Relaxed structures: Fm-3m CaTe(100) on P4mm PbTiO3(100)

4 cells of CaTe(100) on 5 of PbTiO3(100), with [01-1] along [02-1]; the film is strained by +2.8% and −3.2% in the plane and +0.3% along its normal. The learned potential PET-MAD placed the film on the substrate, for up to three pairs of terminations. DFT then relaxed up to 6 Å on each side of the interface, with the rest of the substrate held and the rest of the film rigid, and the same atoms of each slab alone.

The interface (24 Ca, 75 O, 25 Pb, 24 Te and 25 Ti atoms), relaxed in r2SCAN+rVV10:
173
Lattice="-7.7907 4.1329 0 -3.8953 -8.2659 0 0 0 50.4" pbc="T T F"
O -5.845 -5.685 7.044
O -9.741 -1.552 7.044
O -5.845 -1.552 7.044
O -1.95 -1.552 7.044
O -5.845 2.581 7.044
Pb -7.781 -4.306 7.056
Pb -3.886 -4.306 7.056
Pb -7.781 -0.173 7.056
Pb -3.886 -0.173 7.056
Pb -7.781 3.959 7.056
Ti -5.839 -6.052 8.892
O -7.793 -5.687 8.924
O -3.898 -5.687 8.924
O -9.745 -3.694 8.905
O -5.849 -3.694 8.905
O -1.954 -3.694 8.905
Ti -9.735 -1.919 8.892
Ti -5.839 -1.919 8.892
Ti -1.944 -1.919 8.892
O -7.793 -1.554 8.924
O -3.898 -1.554 8.924
O -5.849 0.439 8.905
O -1.954 0.439 8.905
Ti -5.839 2.214 8.892
O -7.793 2.578 8.924
O -5.847 -5.707 10.896
Pb -7.783 -4.147 10.92
Pb -3.887 -4.147 10.92
O -9.742 -1.575 10.896
O -5.847 -1.575 10.896
O -1.951 -1.575 10.896
Pb -7.783 -0.014 10.92
Pb -3.887 -0.015 10.92
O -5.847 2.558 10.896
Pb -7.783 4.118 10.92
Ti -5.843 -6.035 12.83
O -7.791 -5.723 12.83
O -3.895 -5.723 12.83
O -9.738 -3.69 12.83
O -5.843 -3.69 12.83
O -1.948 -3.69 12.83
Ti -9.738 -1.902 12.83
Ti -5.843 -1.902 12.83
Ti -1.948 -1.902 12.83
O -7.791 -1.59 12.83
O -3.895 -1.59 12.83
O -5.843 0.443 12.83
O -1.948 0.443 12.83
Ti -5.843 2.231 12.83
O -7.791 2.542 12.83
Pb -3.895 -8.25 14.778
O -5.843 -5.723 14.778
Pb -7.791 -4.117 14.778
Pb -3.895 -4.117 14.778
O -9.738 -1.59 14.778
O -5.843 -1.59 14.778
O -1.948 -1.59 14.778
Pb -7.791 0.016 14.778
Pb -3.895 0.016 14.778
O -5.843 2.542 14.778
Ti -5.843 -6.035 16.725
O -7.791 -5.723 16.725
O -3.895 -5.723 16.725
O -9.738 -3.69 16.725
O -5.843 -3.69 16.725
O -1.948 -3.69 16.725
Ti -9.738 -1.902 16.725
Ti -5.843 -1.902 16.725
Ti -1.948 -1.902 16.725
O -7.791 -1.59 16.725
O -3.895 -1.59 16.725
O -5.843 0.443 16.725
O -1.948 0.443 16.725
Ti -5.843 2.231 16.725
O -7.791 2.542 16.725
Pb -3.895 -8.25 18.673
O -5.843 -5.723 18.673
Pb -7.791 -4.117 18.673
Pb -3.895 -4.117 18.673
O -9.738 -1.59 18.673
O -5.843 -1.59 18.673
O -1.948 -1.59 18.673
Pb -7.791 0.016 18.673
Pb -3.895 0.016 18.673
O -5.843 2.542 18.673
Ti -9.711 -1.94 20.54
Ti -5.836 -6.05 20.605
O -7.798 -5.711 20.649
O -3.895 -5.712 20.587
O -9.719 -3.71 20.582
O -5.837 -3.652 20.598
O -1.959 -3.665 20.622
Ti -5.826 -1.872 20.622
Ti -1.935 -1.894 20.626
O -7.776 -1.6 20.615
O -3.893 -1.589 20.613
O -5.857 0.455 20.635
Ti -5.866 2.235 20.629
O -7.805 2.541 20.613
O -1.946 0.454 20.652
O -9.746 -1.635 22.427
O -5.81 -5.617 22.549
Pb -3.853 -4.056 22.454
Pb -7.753 -4.026 22.484
O -1.997 -1.654 22.648
O -5.943 2.543 22.604
O -5.808 -1.684 22.656
Pb -3.875 0.026 22.732
Pb -0.079 -0.019 22.815
Pb -7.627 0.095 22.755
Ti -9.718 -1.894 24.196
O -1.93 -3.882 24.299
Ti -5.714 -5.947 24.42
O -3.848 -5.777 24.358
O -7.704 -5.624 24.408
O -9.813 -3.686 24.352
O -7.819 -1.703 24.371
Ti -2 -2.141 24.526
O -2.138 0.577 24.471
Ti -5.6 2.468 24.496
Ti -5.869 -1.974 24.586
O -5.656 0.683 24.635
O -3.961 -1.518 24.67
O -5.794 -3.7 24.946
O -8.035 2.458 24.893
Ca -3.867 0.207 26.331
Te -6.682 -0.938 27.313
Ca -7.802 2.353 27.286
Te -4.913 -6.902 27.393
Te -8.822 -4.982 27.352
Ca -5.807 -3.932 27.39
Te -2.811 -2.917 27.377
Ca -9.7 -1.878 27.695
Te -7.76 2.273 30.53
Ca -4.887 -7.019 30.584
Ca -8.727 -5.05 30.585
Te -5.818 -3.916 30.562
Ca -2.899 -2.808 30.582
Ca -6.725 -0.819 30.577
Te -3.861 0.208 30.572
Te -9.694 -1.86 30.655
Te -4.838 -7.023 33.755
Te -8.733 -4.957 33.755
Ca -5.812 -3.923 33.755
Te -2.89 -2.89 33.755
Ca -9.707 -1.857 33.755
Te -6.786 -0.824 33.755
Ca -3.864 0.21 33.755
Ca -7.759 2.276 33.755
Ca -4.838 -7.023 36.945
Ca -8.733 -4.957 36.945
Te -5.812 -3.923 36.945
Ca -2.89 -2.89 36.945
Te -9.707 -1.857 36.945
Ca -6.786 -0.824 36.945
Te -3.864 0.21 36.945
Te -7.759 2.276 36.945
Te -4.837 -7.021 40.098
Te -8.732 -4.954 40.098
Te -2.889 -2.888 40.098
Te -6.784 -0.821 40.098
Ca -5.81 -3.92 40.154
Ca -9.705 -1.854 40.154
Ca -3.862 0.212 40.154
Ca -7.757 2.279 40.154
Ca -4.835 -7.024 43.192
Ca -8.73 -4.958 43.192
Ca -2.887 -2.892 43.192
Ca -6.782 -0.825 43.192
Te -5.809 -3.925 43.364
Te -9.704 -1.858 43.364
Te -3.861 0.208 43.364
Te -7.756 2.275 43.364

The strained slab of Fm-3m CaTe(100) alone (24 Ca and 24 Te atoms), relaxed in r2SCAN+rVV10:
48
Lattice="-7.7907 4.1329 0 -3.8953 -8.2659 0 0 0 30.24" pbc="T T F"
Te -4.845 -7.03 7.107
Te -8.742 -4.965 7.108
Te -2.898 -2.898 7.108
Te -6.794 -0.832 7.107
Ca -5.819 -3.933 7.281
Ca -9.714 -1.867 7.283
Ca -3.871 0.2 7.28
Ca -7.767 2.266 7.282
Ca -4.845 -7.031 10.314
Ca -8.742 -4.965 10.315
Ca -2.898 -2.899 10.315
Ca -6.794 -0.832 10.314
Te -5.821 -3.93 10.373
Te -9.716 -1.864 10.373
Te -3.873 0.203 10.372
Te -7.768 2.269 10.373
Te -4.845 -7.031 13.525
Te -8.741 -4.964 13.525
Ca -5.819 -3.931 13.525
Te -2.898 -2.898 13.525
Ca -9.715 -1.864 13.525
Te -6.793 -0.831 13.525
Ca -3.872 0.202 13.525
Ca -7.767 2.268 13.525
Ca -4.845 -7.031 16.715
Ca -8.741 -4.964 16.715
Te -5.819 -3.931 16.715
Ca -2.898 -2.898 16.715
Te -9.715 -1.864 16.715
Ca -6.793 -0.831 16.715
Te -3.872 0.202 16.715
Te -7.767 2.268 16.715
Te -4.844 -7.028 19.868
Te -8.739 -4.962 19.868
Ca -5.817 -3.928 19.924
Te -2.896 -2.895 19.868
Ca -9.712 -1.862 19.924
Te -6.792 -0.829 19.868
Ca -3.869 0.205 19.924
Ca -7.765 2.271 19.924
Ca -4.842 -7.032 22.962
Ca -8.738 -4.966 22.962
Ca -2.894 -2.899 22.962
Ca -6.79 -0.833 22.962
Te -5.816 -3.932 23.133
Te -9.711 -1.866 23.133
Te -3.868 0.201 23.133
Te -7.764 2.267 23.133

The interface (24 Ca, 75 O, 25 Pb, 24 Te and 25 Ti atoms), relaxed in r2SCAN+rVV10:
173
Lattice="-7.7907 4.1329 0 -3.8953 -8.2659 0 0 0 50.4" pbc="T T F"
O -7.788 -5.756 6.851
O -3.892 -5.756 6.851
O -7.788 -1.623 6.851
O -3.892 -1.623 6.851
O -7.788 2.51 6.851
Ti -5.845 -6.03 7.04
O -9.738 -3.665 6.961
O -5.842 -3.665 6.961
O -1.947 -3.665 6.961
Ti -9.741 -1.897 7.04
Ti -5.845 -1.897 7.04
Ti -1.95 -1.897 7.04
O -5.842 0.468 6.961
O -1.947 0.468 6.961
Ti -5.845 2.236 7.04
Pb -3.896 -8.19 8.704
Pb -7.791 -4.057 8.704
Pb -3.896 -4.057 8.704
Pb -7.791 0.076 8.704
Pb -3.896 0.076 8.704
O -5.843 -5.753 8.849
O -9.738 -1.62 8.849
O -5.843 -1.62 8.849
O -1.948 -1.62 8.849
O -5.843 2.512 8.849
Ti -5.849 -6.039 10.835
O -7.79 -5.717 10.812
O -3.894 -5.717 10.812
O -9.74 -3.671 10.815
O -5.845 -3.671 10.815
O -1.949 -3.671 10.815
Ti -9.745 -1.906 10.835
Ti -5.849 -1.906 10.835
Ti -1.954 -1.906 10.835
O -7.79 -1.584 10.812
O -3.894 -1.584 10.812
O -5.844 0.461 10.815
O -1.949 0.462 10.815
Ti -5.849 2.227 10.835
O -7.79 2.549 10.812
Pb -3.895 -8.25 12.748
O -5.843 -5.723 12.748
Pb -7.791 -4.117 12.748
Pb -3.895 -4.117 12.748
O -9.738 -1.59 12.748
O -5.843 -1.59 12.748
O -1.948 -1.59 12.748
Pb -7.791 0.016 12.748
Pb -3.895 0.016 12.748
O -5.843 2.542 12.748
Ti -5.843 -6.035 14.696
O -7.791 -5.723 14.696
O -3.895 -5.723 14.696
O -9.738 -3.69 14.696
O -5.843 -3.69 14.696
O -1.948 -3.69 14.696
Ti -9.738 -1.902 14.696
Ti -5.843 -1.902 14.696
Ti -1.948 -1.902 14.696
O -7.791 -1.59 14.696
O -3.895 -1.59 14.696
O -5.843 0.443 14.696
O -1.948 0.443 14.696
Ti -5.843 2.231 14.696
O -7.791 2.542 14.696
Pb -3.895 -8.25 16.644
O -5.843 -5.723 16.644
Pb -7.791 -4.117 16.644
Pb -3.895 -4.117 16.644
O -9.738 -1.59 16.644
O -5.843 -1.59 16.644
O -1.948 -1.59 16.644
Pb -7.791 0.016 16.644
Pb -3.895 0.016 16.644
O -5.843 2.542 16.644
Ti -5.843 -6.035 18.591
O -7.791 -5.723 18.591
O -3.895 -5.723 18.591
O -9.738 -3.69 18.591
O -5.843 -3.69 18.591
O -1.948 -3.69 18.591
Ti -9.738 -1.902 18.591
Ti -5.843 -1.902 18.591
Ti -1.948 -1.902 18.591
O -7.791 -1.59 18.591
O -3.895 -1.59 18.591
O -5.843 0.443 18.591
O -1.948 0.443 18.591
Ti -5.843 2.231 18.591
O -7.791 2.542 18.591
O -5.852 -5.712 20.522
Pb -7.773 -4.139 20.511
Pb -3.883 -4.116 20.49
O -5.832 -1.586 20.522
O -9.739 -1.549 20.509
Pb -7.804 0.01 20.502
Pb -3.902 -0.02 20.502
Pb -0.024 -0.025 20.5
O -5.839 2.561 20.517
O -1.947 -1.599 20.551
O -3.891 -5.707 22.406
O -7.819 -1.553 22.437
O -5.777 0.445 22.434
Ti -5.804 -6.093 22.493
O -7.755 -5.701 22.509
O -9.736 -3.741 22.478
Ti -9.742 -1.961 22.481
Ti -5.883 -1.871 22.533
O -3.892 -1.571 22.545
O -1.951 0.391 22.513
Ti -5.859 2.23 22.494
O -7.797 2.537 22.526
O -5.853 -3.672 22.577
O -1.981 -3.63 22.571
Ti -1.954 -1.843 22.612
Pb -3.914 -4.178 24.243
O -5.753 -5.717 24.347
O -9.787 -1.603 24.313
O -5.922 -1.441 24.344
Pb -4.053 0.019 24.28
Pb -7.668 -4.405 24.398
Pb -11.519 -4.211 24.405
Pb -7.954 -0.144 24.382
O -5.793 2.528 24.35
O -1.947 -1.546 24.587
Ca -2.139 -1.66 26.905
Te -5.085 -2.662 27.538
Te -3.194 1.52 27.533
Te -9.003 -0.584 27.597
Te -7.053 3.557 27.63
Ca -4.174 -5.754 27.745
Ca -8.02 -3.635 27.809
Ca -6.067 0.443 27.772
Te -2.184 -1.604 30.738
Te -4.134 -5.745 30.814
Te -8.028 -3.67 30.841
Ca -5.068 -2.638 30.766
Ca -9.02 -0.515 30.801
Te -6.08 0.454 30.827
Ca -3.147 1.44 30.769
Ca -7.086 3.548 30.814
Ca -4.133 -5.741 33.973
Ca -8.029 -3.674 33.973
Te -5.107 -2.641 33.973
Ca -2.186 -1.608 33.973
Te -9.003 -0.575 33.973
Ca -6.081 0.459 33.973
Te -3.16 1.492 33.973
Te -7.055 3.558 33.973
Te -4.133 -5.741 37.163
Te -8.029 -3.674 37.163
Ca -5.107 -2.641 37.163
Te -2.186 -1.608 37.163
Ca -9.003 -0.575 37.163
Te -6.081 0.459 37.163
Ca -3.16 1.492 37.163
Ca -7.055 3.558 37.163
Te -5.106 -2.639 40.316
Te -9.001 -0.573 40.316
Te -3.158 1.494 40.316
Te -7.054 3.561 40.316
Ca -4.131 -5.738 40.371
Ca -8.027 -3.672 40.371
Ca -2.184 -1.605 40.371
Ca -6.079 0.461 40.371
Ca -5.104 -2.643 43.41
Ca -8.999 -0.576 43.41
Ca -3.156 1.49 43.41
Ca -7.052 3.557 43.41
Te -4.13 -5.742 43.581
Te -8.025 -3.676 43.581
Te -2.183 -1.609 43.581
Te -6.078 0.457 43.581
